Relaxed structures from a DFT study of randomly placed interstitial C atoms in CuAl2 (I4/mcm); 11.9 per 100 lattice sites

They can include metastable forms, forms that only their symmetry keeps from distorting, and reference structures, such as a clean host or a free molecule. Many lattices were held, and may come from another functional. Learned potentials proposed many of the starting structures, and made any amorphous part.

A periodic cell (140 Al, 25 C and 70 Cu atoms), relaxed in PBEsol with the lattice free:
235
Lattice="-12.0834 -5.843 4.9582 -6.3419 12.2907 -4.9506 -2.8467 -9.017 -12.2783" pbc="T T T"
Cu -9.248 3.624 -15.915
C -8.873 0.644 -15.784
Al -8.048 -0.836 -14.72
Al -7.605 1.928 -14.693
Al -10.271 1.396 -14.568
C -15.493 -0.289 -13.666
Cu -9.101 -2.822 -13.492
Cu -12.129 0.288 -13.462
Cu -9.321 3.435 -13.476
C -5.701 -2.612 -13.377
Al -11.107 -3.788 -12.631
Al -14.343 0.992 -12.493
Al -4.824 -4.073 -12.391
Al -19.413 -1.321 -12.381
Al -7.25 4.214 -12.367
Al -4.156 -7.024 -12.341
Al -17.388 -3.561 -12.26
Al -7.106 -1.715 -12.28
Al -10.057 -0.66 -12.316
Al -8.297 1.31 -12.183
Al -11.581 2.616 -12.246
Al -8.237 -4.928 -12.103
Al -13.089 -1.956 -12.127
Al -16.437 -0.696 -11.993
C -18.952 -2.811 -11.171
Cu -8.698 -9.18 -11.069
Cu -6.032 -5.865 -11.105
Cu -12.583 -5.377 -11.129
Cu -8.939 -2.634 -11.063
Cu -12.292 0.208 -11.081
Cu -9.334 3.443 -11.08
Cu -18.077 -5.759 -11.029
C -11.961 -3.284 -10.95
Cu -15.335 -2.758 -11.018
Cu -6.11 0.212 -10.993
C -12.864 3.658 -10.983
C -9.519 -6.017 -10.924
Al -10.279 1.285 -10.153
Al -12.677 -9.629 -10.083
Al -7.972 -6.941 -9.981
Al -4.09 -4.908 -9.972
Al -10.368 -4.492 -9.951
Al -7.032 2.387 -10.018
Al -6.972 -3.789 -9.853
Al -17.643 -1.887 -9.867
Al -11.096 -1.77 -9.895
Al -14.316 -0.725 -9.883
Al -16.225 1.305 -9.866
Al -11.299 4.391 -9.862
Al -9.874 -11.017 -9.807
Al -6.753 -9.927 -9.76
Al -5.021 -7.912 -9.777
Al -16.754 -7.476 -9.776
Al -10.7 -7.377 -9.801
Al -14.019 -6.825 -9.756
Al -16.29 -4.637 -9.769
Al -4.975 -2.032 -9.729
Al -8.088 -0.64 -9.737
Al -8.151 5.186 -9.727
Al -13.111 2.245 -9.575
Al -13.295 -3.649 -9.523
Al -7.457 7.959 -9.39
C -15.565 -6.143 -8.67
Cu -6.086 -5.855 -8.655
Cu -9.041 -2.823 -8.655
Cu -12.268 0.162 -8.667
Cu -9.144 3.1 -8.665
Cu -12.164 -11.606 -8.593
Cu -14.627 -9.118 -8.646
Cu -8.936 -8.947 -8.648
Cu -12.105 -5.73 -8.551
Cu -5.854 0.018 -8.577
C -9.171 0.735 -8.639
Cu -15.249 3.268 -8.565
C -8.914 6.599 -8.578
Cu -18.353 -5.432 -8.481
C -2.887 -5.348 -8.455
Cu -15.282 -2.662 -8.53
C -15.683 -0.081 -8.517
Cu -18.022 0.235 -8.541
Cu -5.998 6.108 -8.416
Al -10.109 -0.663 -7.572
Al -7.72 1.308 -7.488
Al -10.173 5.36 -7.49
Al -10.825 -9.921 -7.373
Al -7.382 -7.438 -7.398
Al -3.915 -6.775 -7.389
Al -14.386 -5.072 -7.398
Al -4.635 -4.037 -7.434
Al -11.117 -3.707 -7.397
Al -6.987 -1.93 -7.43
Al -13.056 -1.843 -7.378
Al -3.831 -0.98 -7.399
Al -14.438 1.116 -7.392
Al -5.03 2.111 -7.365
Al -11.265 2.326 -7.419
Al -13.074 -7.756 -7.335
Al -7.847 -4.607 -7.283
Al -17.359 2.326 -7.305
Al -7.048 4.059 -7.287
Al -13.252 4.246 -7.294
Al -14.161 -11.013 -7.186
Al -16.5 -7.122 -7.238
Al -10.265 -7.102 -7.227
Al -17.166 -3.663 -7.219
Al -16.27 -1.012 -6.896
Al -8.223 7.306 -6.883
C -11.534 -8.423 -6.28
C -8.722 -6.187 -6.294
C -6.238 -3.485 -6.29
Cu -8.573 -9.352 -6.158
Cu -15.033 -8.831 -6.174
Cu -9.167 -2.63 -6.23
Cu -12.279 0.324 -6.248
Cu -9.258 3.306 -6.212
Cu -12.285 6.335 -6.162
Cu -11.993 -11.786 -6.071
Cu -5.749 -5.711 -6.094
Cu -12.234 -5.614 -6.115
Cu -14.873 -2.974 -6.083
Cu -2.743 -2.922 -6.079
C -17.894 -2.134 -6.102
Cu -5.967 0.063 -6.143
Cu -15.398 3.272 -6.144
Cu -9.281 9.369 -6.101
Cu -18.221 0.129 -5.955
Cu -6.227 6.149 -6.012
Al -11.155 -1.581 -5.324
Al -9.899 -4.98 -5.163
Al -5.026 -2.137 -5.189
Al -12.773 -9.623 -5.094
Al -13.356 2.301 -5.067
Al -11.426 4.266 -5.067
Al -7.611 1.795 -5.007
Al -14.362 5.345 -4.977
Al -10.271 7.284 -4.956
Al -14.142 -6.783 -4.913
Al -16.02 -4.88 -4.853
Al -7.92 -0.983 -4.878
Al -14.249 -0.752 -4.915
Al -3.92 1.096 -4.949
Al -10.389 1.367 -4.93
Al -5.479 3.928 -4.852
Al -8.364 5.352 -4.939
Al -7.78 -7.148 -4.796
Al -3.921 -4.823 -4.765
Al -16.202 1.206 -4.832
Al -13.981 -12.547 -4.685
Al -12.812 -3.648 -4.734
Al -7.121 8.43 -4.66
Al -10.797 -7.883 -4.57
Al -7.021 -3.919 -4.533
Al -17.054 -1.733 -4.354
C -8.914 0.439 -3.907
Cu -9.535 3.46 -3.76
Cu -14.862 -8.928 -3.721
Cu -11.916 -5.87 -3.734
Cu -9.131 -3.013 -3.748
Cu -5.673 -0.272 -3.712
Cu -12.353 0.338 -3.729
Cu -3.286 3.345 -3.734
Cu -15.496 3.387 -3.74
Cu -12.313 6.263 -3.718
Cu -9.325 9.357 -3.666
Cu -5.974 -5.975 -3.612
Cu -15.016 -2.833 -3.624
Cu -3.143 -2.647 -3.624
C -11.376 -2.492 -3.628
C -6.596 2.723 -3.602
Cu -6.162 6.198 -3.637
Al -1.843 1.346 -2.883
Al -10.042 -0.825 -2.72
Al -12.947 -7.801 -2.573
Al -14.068 -4.935 -2.587
Al -14.08 1.687 -2.555
Al -5.084 1.979 -2.568
Al -7.35 4.265 -2.608
Al -16.308 5.567 -2.589
Al -11.155 8.226 -2.568
Al -0.949 -2.083 -2.495
Al -12.977 -1.825 -2.499
Al -7.9 1.426 -2.509
Al -13.541 4.525 -2.475
Al -10.971 -3.964 -2.353
Al -5.066 -3.847 -2.355
Al -7.028 -1.983 -2.411
Al -11.252 2.193 -2.442
Al -17.488 2.431 -2.425
Al -10.287 5.402 -2.442
Al -8.314 7.233 -2.448
Al -14.286 7.567 -2.386
Al -9.892 -6.883 -2.299
Al -8.061 -4.998 -2.323
Al -4.076 5.36 -2.345
Al -13.566 -10.846 -2.187
Al -3.755 -0.71 -2.222
Al -16.04 -0.537 -2.108
C -12.784 3.002 -1.452
Cu -11.984 -5.87 -1.271
Cu -6.074 0.072 -1.265
Cu -3.301 3.156 -1.297
Cu -9.301 3.252 -1.317
Cu -15.606 3.58 -1.265
C -12.638 -9.259 -1.203
Cu -15.162 -2.751 -1.209
Cu -9.075 -2.821 -1.21
Cu -11.821 -0.035 -1.234
C -2.53 0.591 -1.176
Cu -12.351 6.441 -1.187
C -14.848 0.652 -1.054
Al -13.124 -3.868 -0.371
Al -11.683 4.178 -0.234
Al -11.261 -8.108 -0.112
Al -14.017 -0.848 -0.066
Al -14.104 -6.63 0.011
Al -9.886 -5.005 0.02
Al -7.012 -3.961 0.009
Al -5.048 -2.088 -0.046
Al -7.963 -0.967 0.02
Al -4.127 1.111 -0.021
Al -16.345 1.432 0.013
Al -10.249 1.376 0.036
Al -13.549 1.884 -0.03
Al -7.491 1.869 -0.041
Al -17.269 4.801 -0.034
Al -1.947 -0.919 0.096
Al -11.172 -2.012 0.182
C -8.707 0.59 1.033
Cu -12.002 -6.028 1.144
Cu -9.015 -2.902 1.235
Cu -12.129 0.226 1.222
C -12.469 -3.191 1.346
Al -10.968 -3.96 2.382
Al -13.22 -1.711 2.428
Cu -12.146 -5.813 3.642

A periodic cell (140 Al, 25 C and 70 Cu atoms), relaxed in PBEsol with the lattice free:
235
Lattice="-3.0436 -3.0232 -12.2452 -3.2898 -15.4442 2.593 -15.1115 2.804 2.4775" pbc="T T T"
Cu -6.216 -6.218 -11.077
Cu -9.058 -3.222 -10.985
Cu -2.955 -3.03 -11.037
Al -11.144 -8.281 -10.046
Al -5.171 -8.255 -9.998
Al -8.005 -7.476 -9.874
Al -4.432 -4.606 -9.763
Al -13.573 -4.485 -9.84
Al -7.174 -4.251 -9.788
Al -11.157 -2.212 -9.818
Al -13.914 -1.693 -9.802
Al -7.203 -16.384 -9.671
Al -8.177 -13.36 -9.685
Al -10.177 -11.684 -9.673
Al -7.263 -10.229 -9.676
Al -10.135 -5.399 -9.586
Al -16.444 -5.325 -9.427
C -5.739 -3.356 -8.718
Cu -15.297 -9.383 -8.582
C -6.482 -8.66 -8.575
Cu -6.068 -6.365 -8.56
Cu -9.244 -3.176 -8.582
Cu -9.334 -15.512 -8.466
Cu -9.498 -9.647 -8.529
Cu -18.32 -6.492 -8.518
Cu -12.382 -6.073 -8.51
Cu -15.412 -3.279 -8.494
Cu -2.862 -2.765 -8.516
C -12.645 -15.271 -8.387
C -6.211 -15.263 -8.414
Cu -12.257 -12.465 -8.407
Cu -6.151 -12.141 -8.398
C -11.708 -9.176 -8.377
C -9.129 -6.747 -8.4
C -3.766 -5.848 -8.423
Al -7.017 -2.224 -7.606
Al -14.249 -11.36 -7.379
Al -5.406 -9.946 -7.383
Al -13.284 -8.289 -7.374
Al -16.251 -7.37 -7.41
Al -10.011 -1.077 -7.381
Al -11.452 -16.477 -7.268
Al -19.141 -14.853 -7.274
Al -7.745 -7.949 -7.253
Al -10.584 -7.59 -7.331
Al -14.432 -5.392 -7.287
Al -8.261 -5.255 -7.34
Al -13.55 -1.877 -7.298
Al -16.257 -1.268 -7.296
Al -8.214 -17.32 -7.194
Al -7.348 -14.206 -7.243
Al -16.193 -13.56 -7.193
Al -10.177 -13.382 -7.195
Al -8.295 -11.446 -7.188
Al -4.927 -4.357 -7.217
Al -17.64 -4.146 -7.157
Al -11.438 -4.097 -7.179
Al -17.322 -10.361 -7.119
Al -19.191 -8.525 -7.116
Al -4.194 -7.161 -7.053
Al -20.159 -11.365 -7.036
Al -11.273 -10.489 -6.941
Al -13.446 -14.345 -6.823
Cu -9.166 -3.268 -6.164
C -14.745 -0.534 -6.202
Cu -15.159 -9.379 -6.114
Cu -18.271 -6.41 -6.081
Cu -12.287 -6.363 -6.064
Cu -6.266 -6.144 -6.055
Cu -15.453 -3.462 -6.062
Cu -3.041 -3.063 -6.091
Cu -15.43 -15.739 -5.991
Cu -9.325 -15.406 -6.026
C -14.716 -12.744 -6.041
Cu -6.187 -12.255 -5.988
Cu -9.234 -9.436 -5.964
C -12.645 -2.975 -5.965
Cu -18.155 -12.524 -5.923
Cu -12.175 -12.452 -5.903
Al -16.032 -11.564 -4.961
Al -11.122 -2.169 -4.971
Al -4.209 -11.131 -4.921
Al -5.38 -8.258 -4.852
Al -16.933 -8.125 -4.935
Al -10.199 -5.423 -4.928
Al -16.346 -5.335 -4.86
Al -7.812 -1.57 -4.931
Al -15.786 0.686 -4.945
Al -11.389 -14.585 -4.775
Al -7.857 -13.751 -4.777
Al -20.252 -13.587 -4.766
Al -7.142 -10.213 -4.81
Al -11.218 -8.344 -4.777
Al -14.131 -7.497 -4.806
Al -8.279 -7.269 -4.77
Al -4.128 -5.183 -4.766
Al -13.329 -4.409 -4.794
Al -7.303 -4.287 -4.836
Al -17.311 -2.266 -4.829
Al -5.002 -2.009 -4.83
Al -13.878 -1.577 -4.767
Al -7.356 -16.487 -4.683
Al -17.246 -14.529 -4.725
Al -5.005 -14.155 -4.716
Al -13.03 -10.333 -4.734
Al -9.94 -11.59 -4.567
Al -19.081 -10.288 -4.609
Al -14.166 -13.486 -4.312
C -6.51 -2.787 -3.779
C -6.485 -14.984 -3.697
C -15.634 -6.768 -3.682
Cu -9.474 -3.434 -3.661
Cu -3.075 -3.095 -3.683
Cu -12.139 -0.192 -3.681
Cu -9.511 -15.716 -3.59
Cu -15.095 -9.653 -3.639
Cu -3.219 -9.213 -3.626
Cu -18.453 -6.29 -3.619
Cu -12.228 -6.287 -3.58
Cu -6.27 -6.178 -3.616
Cu -15.296 -3.3 -3.61
Cu -15.146 -15.457 -3.482
Cu -18.303 -12.546 -3.539
Cu -12.155 -12.42 -3.479
Cu -5.858 -12.053 -3.479
Cu -9.238 -9.324 -3.524
C -17.804 -9.165 -3.488
C -8.678 -0.503 -3.501
C -8.745 -12.738 -3.368
Al -5.348 -16.248 -2.577
Al -4.376 -7.205 -2.59
Al -1.252 -1.827 -2.614
Al -14.485 -5.527 -2.497
Al -2.217 -5.232 -2.521
Al -5.397 -3.944 -2.529
Al -10.237 -1.252 -2.529
Al -14.182 0.761 -2.511
Al -17.098 -10.675 -2.365
Al -16.601 -7.848 -2.367
Al -10.36 -7.395 -2.371
Al -8.244 -5.128 -2.407
Al -17.368 -4.281 -2.367
Al -16.141 -1.227 -2.44
Al -3.997 -1.079 -2.372
Al -10.23 -13.549 -2.336
Al -14.242 -11.553 -2.295
Al -8.075 -11.204 -2.306
Al -11.284 -10.355 -2.307
Al -5.344 -9.962 -2.313
Al -13.206 -8.467 -2.335
Al -7.469 -8.031 -2.278
Al -11.394 -4.239 -2.348
Al -13.254 -2.29 -2.3
Al -7.435 -1.771 -2.335
Al -7.409 -13.995 -2.249
Al -16.172 -13.507 -2.242
Al -3.843 -13.045 -2.218
Al -13.059 -14.767 -2.115
C -2.484 -0.163 -1.368
C -2.903 -6.781 -1.329
C -8.886 -6.617 -1.272
Cu -3.245 -3.291 -1.297
Cu -12.196 -0.194 -1.262
Cu -6.207 -6.085 -1.204
Cu -15.267 -3.43 -1.163
Cu -9.17 -3.136 -1.165
Cu -6.015 -0.097 -1.155
Cu -18.22 -12.56 -1.124
Cu -12.2 -12.459 -1.073
Cu -6.137 -12.191 -1.058
Cu -15.253 -9.525 -1.099
Cu -3.416 -8.939 -1.097
Cu -12.382 -6.308 -1.126
Cu -9.034 -15.325 -1.04
Cu -9.31 -9.493 -1.048
Al -11.191 -2.242 -0.269
Al -10.022 -5.371 -0.058
Al -4.029 -5.387 -0.131
Al -1.115 -4.069 -0.065
Al -14.6 -1.143 -0.137
Al -10.428 1.136 -0.062
Al -5.206 -14.209 -0.034
Al -14.32 -13.596 0.022
Al -7.031 -4.031 -0.019
Al -5.164 -2.206 -0.03
Al -1.946 -1.396 0.034
Al -13.284 1.658 0.023
Al -11.156 -14.43 0.094
Al -16.203 -11.742 0.092
Al -4.158 -11.168 0.08
Al -13.373 -10.6 0.146
Al -11.199 -8.319 0.1
Al -5.422 -8.347 0.144
Al -13.171 -4.177 0.104
Al -10.214 -11.514 0.186
Al -7.266 -10.339 0.199
Al -16.893 -7.976 0.164
Al -14.02 -7.705 0.221
Al -16.422 -5.215 0.162
Al -8.268 -13.321 0.283
Al -8.262 -1.099 0.296
Al -8.176 -7.417 0.376
Al -2.188 -7.283 0.427
C -12.677 -9.043 1.187
C -15.528 -6.759 1.211
Cu -6.11 -6.266 1.199
Cu -12.62 -0.588 1.189
Cu -18.402 -12.598 1.289
Cu -12.032 -6.188 1.275
Cu -15.243 -3.251 1.294
Cu -9.059 -3.306 1.273
C -12.158 -2.778 1.345
Cu -12.295 -12.587 1.361
Cu -6.17 -12.311 1.385
Cu -15.485 -9.83 1.438
Cu -9.279 -9.382 1.405
Cu -3.183 -9.274 1.41
C -9.63 -0.001 1.359
C -17.704 -9.172 1.513
Al -11.436 -10.24 2.385
Al -14.38 -5.535 2.369
Al -7.09 -14.593 2.503
Al -10.243 -13.577 2.516
Al -11.213 -4.195 2.485
Al -14.357 0.658 2.495
Al -8.293 -11.449 2.55
Al -9.998 -7.204 2.61
Al -14.223 -11.564 2.672
Al -17.388 -10.707 2.748
Al -16.476 -7.704 2.717
Al -13.392 -8.442 2.891
C -15.065 -13.036 3.679
Cu -18.518 -12.64 3.829
Cu -11.935 -12.306 3.779
Cu -15.3 -9.578 3.925

A periodic cell (140 Al, 25 C and 70 Cu atoms), relaxed in PBEsol with the lattice free:
235
Lattice="12.1786 -6.0129 -0.0481 -3.1492 -9.132 12.3349 -3.0321 -9.0909 -12.2745" pbc="T T T"
Cu 9.102 -15.078 -11.078
C 2.671 -12.594 -10.972
Al -0.97 -9.907 -9.896
Al 7.021 -14.138 -9.809
Al 4.19 -13.156 -9.841
Al 1.867 -11.124 -9.831
Cu 9.099 -15.067 -8.661
Cu 6.114 -12.036 -8.656
Cu 3.097 -15.113 -8.634
Cu 3 -9.132 -8.563
Cu 0.052 -12.233 -8.511
Al 7.016 -16.011 -7.519
Al -1.688 -10.816 -7.462
Al 4.976 -13.821 -7.422
Al 8.14 -12.943 -7.405
Al 3.959 -11.144 -7.409
Al 1.089 -10.241 -7.365
Al 4.387 -16.908 -7.308
Al 2.169 -13.12 -7.326
Al -3.841 -12.785 -7.289
Al -1.16 -8.001 -7.336
Al -0.878 -14.439 -7.174
C -0.372 -9.465 -6.266
C 5.564 -15.303 -6.245
Cu 8.909 -15.016 -6.176
Cu 6.073 -11.858 -6.185
C 6.076 -9.422 -6.165
Cu 6.144 -18.409 -6.095
Cu 0.151 -12.358 -6.11
Cu 2.976 -9.088 -6.112
Cu -0.055 -6.037 -6.1
C 0.125 -15.827 -6.012
Cu 3.246 -15 -6.044
C -2.758 -11.604 -5.99
Al 6.883 -14.122 -5.064
Al -2.029 -13.17 -4.953
Al 8.23 -11.147 -5.033
Al 0.728 -8.297 -4.985
Al 7.155 -8.156 -5.038
Al 0.994 -14.292 -4.916
Al 2.065 -11.187 -4.91
Al -1.347 -10.432 -4.884
Al 3.957 -7.03 -4.916
Al -0.993 -4.037 -4.939
Al 7.971 -17.123 -4.791
Al 1.598 -16.94 -4.779
Al 3.955 -12.987 -4.777
Al -2.14 -7.06 -4.846
Al 2.054 -5.178 -4.822
Al 4.955 -10.097 -4.728
Al 5.061 -16.129 -4.553
Cu 9.089 -9.11 -3.799
Cu 6.034 -18.179 -3.688
Cu -3.144 -15.083 -3.685
Cu 9.03 -15.116 -3.682
Cu 0.023 -12.239 -3.669
Cu 6.042 -12.14 -3.737
Cu 3.037 -9.047 -3.681
Cu 6.042 -6.356 -3.704
Cu -0.053 -6.168 -3.673
Cu 2.915 -15.199 -3.589
Al -1.002 -14.275 -2.719
Al 1.104 -10.06 -2.661
Al 8.333 -6.869 -2.742
Al 10.198 -11.03 -2.574
Al 7.381 -10.422 -2.564
Al 3.983 -5.229 -2.597
Al 0.913 -3.923 -2.644
Al 4.843 -20.081 -2.494
Al -5.091 -16.389 -2.516
Al 5.025 -14.219 -2.502
Al 2.107 -13.15 -2.481
Al 7.97 -13.157 -2.543
Al -2.201 -17.249 -2.438
Al 4.019 -17.182 -2.431
Al 6.952 -16.088 -2.411
Al 3.956 -11.181 -2.426
Al -1.782 -10.947 -2.433
Al 5.307 -8.307 -2.355
Al -1.113 -8.164 -2.392
Al 2.031 -7.051 -2.45
Al 1.777 -19.12 -2.305
Al -3.893 -12.996 -2.319
Al 11.186 -7.986 -2.217
Al 0.917 -16.304 -2.123
C 8.751 -11.686 -1.389
Cu 2.965 -3.049 -1.366
Cu 6.012 -18.214 -1.253
Cu -3.3 -15.322 -1.256
Cu 5.888 -12.248 -1.251
C -0.297 -9.735 -1.303
Cu 3.055 -9.084 -1.254
Cu 9.219 -8.845 -1.299
Cu 6.083 -6.049 -1.305
Cu 2.924 -21.157 -1.172
C 2.539 -17.642 -1.183
Cu 8.89 -15.033 -1.22
Cu 0.435 -11.896 -1.169
Cu -0.035 -6.126 -1.248
Cu -0.326 -18.493 -1.104
Cu 3.004 -15.242 -1.118
C 6.605 -9.321 -1.127
C -0.305 -14.99 -1.019
C -2.595 -12.043 -1.007
Al 4.636 -4.301 -0.151
Al 1.006 -1.876 -0.161
Al 7.102 -20.174 -0.095
Al 3.802 -19.034 -0.079
Al -1.666 -13.573 -0.127
Al 0.757 -8.38 -0.1
Al 4.008 -7.005 -0.126
Al -2.324 -6.876 -0.097
Al 8.041 -17.234 -0.029
Al -1.261 -16.405 0.033
Al 4.354 -13.601 0.042
Al 7.825 -10.681 0.034
Al 5.084 -10.045 -0.044
Al 7.291 -7.842 -0.018
Al 8.296 -5.046 0.026
Al 1.648 -4.824 -0.043
Al -1.059 -4.034 0.019
Al 4.864 -22.255 0.064
Al -2.356 -19.269 0.057
Al -4.144 -17.267 0.067
Al 4.92 -16.284 0.08
Al 1.088 -14.064 0.052
Al 7.103 -14.005 0.064
Al -1.427 -10.578 0.095
Al 10.125 -6.896 0.076
Al 0.625 -20.492 0.161
Al 2.39 -11.31 0.229
Al 1.742 -17.283 0.55
C 3.179 -5.546 1.021
Cu 3.033 -9.019 1.133
C 0.514 -3.326 1.114
Cu 2.884 -21.099 1.244
C 5.94 -21.058 1.193
Cu 6.018 -18.198 1.197
Cu -3.082 -15.18 1.245
C 5.728 -14.861 1.185
Cu -3.061 -9.112 1.245
Cu -0.245 -6.215 1.179
Cu 6.247 -6.041 1.152
Cu -0.265 -18.284 1.333
Cu 0.086 -12.128 1.305
Cu 6.159 -11.91 1.258
Cu 9.172 -8.984 1.255
Cu 2.739 -2.933 1.256
Cu 2.7 -15.303 1.399
C 3.526 -12.502 1.428
Al 2.091 -6.864 2.129
Al 11.354 -8.164 2.301
Al 5.175 -8.047 2.343
Al 6.926 -15.962 2.397
Al 1.022 -9.96 2.391
Al 4.87 -20.091 2.481
Al -2.225 -17.246 2.532
Al -5.216 -16.187 2.493
Al -1.407 -13.749 2.476
Al -4.212 -13.23 2.501
Al 8.141 -12.964 2.496
Al 10.051 -11.089 2.467
Al 4.173 -10.931 2.484
Al -1.029 -8.138 2.475
Al 8.2 -6.982 2.494
Al 4.333 -4.801 2.457
Al 1.899 -19.168 2.554
Al 3.842 -17.262 2.552
Al 4.785 -13.859 2.606
Al 2.019 -13.141 2.604
Al -1.845 -10.91 2.637
Al 7.095 -9.907 2.554
Al 0.646 -16.006 2.783
Al 1.043 -4.067 2.855
C -2.682 -12.464 3.544
Cu 6.016 -18.073 3.611
Cu 9.059 -15.036 3.61
Cu 3.091 -9.018 3.574
Cu -3.292 -15.319 3.749
Cu 6.085 -12.012 3.712
Cu 9.238 -9.029 3.732
Cu -0.034 -6.017 3.689
Cu 2.97 -15.211 3.798
Cu 0.214 -11.876 3.766
C -0.56 -14.823 3.899
Al 1.043 -7.995 4.474
Al 8.278 -17.285 4.647
Al 4.16 -19.169 4.809
Al 7.002 -14.115 4.782
Al -2.188 -7.001 4.843
Al 6.931 -20.224 4.923
Al 1.958 -17.282 4.939
Al 5.11 -16.041 4.89
Al 2.238 -11.189 4.88
Al 8.103 -11.122 4.899
Al 5.115 -9.997 4.874
Al 4.466 -7.316 4.872
Al 1.011 -14.158 5.004
Al -1.796 -13.433 5.044
Al 4.031 -13.14 5.016
Al -0.832 -9.916 5.028
Al -1.215 -16.277 5.086
Cu 6.179 -18.103 6.044
C 5.848 -8.479 6.027
Cu 6.019 -12.032 6.142
Cu -3.096 -9.192 6.061
Cu 2.748 -9.068 6.083
Cu -0.308 -5.892 6.131
Cu 3.001 -15.207 6.212
Cu 0.106 -12.178 6.164
C 0.46 -8.775 6.205
Al -1.949 -11.288 7.106
Al 3.874 -10.923 7.209
Al 6.849 -9.83 7.209
Al 7.192 -16.306 7.324
Al 7.649 -13.513 7.29
Al -1.152 -8.074 7.252
Al 1.568 -7.269 7.339
Al 2.003 -13.27 7.448
Al 4.778 -13.941 7.492
Al 9.774 -11.353 7.462
Al 0.918 -10.196 7.535
C 6.36 -14.803 8.432
C 3.539 -12.407 8.472
C -3.345 -11.601 8.469
Cu -0.026 -12.24 8.578
Cu 5.749 -11.725 8.591
Cu -2.837 -9.469 8.552
C 8.616 -12.481 8.691
Cu 2.858 -9.078 8.729
Al 2.079 -11.376 9.748
Al 7.304 -13.769 9.839
Al -0.905 -10.121 9.852
Al 4.001 -13.222 10.168
Cu 9.026 -15.087 11.054
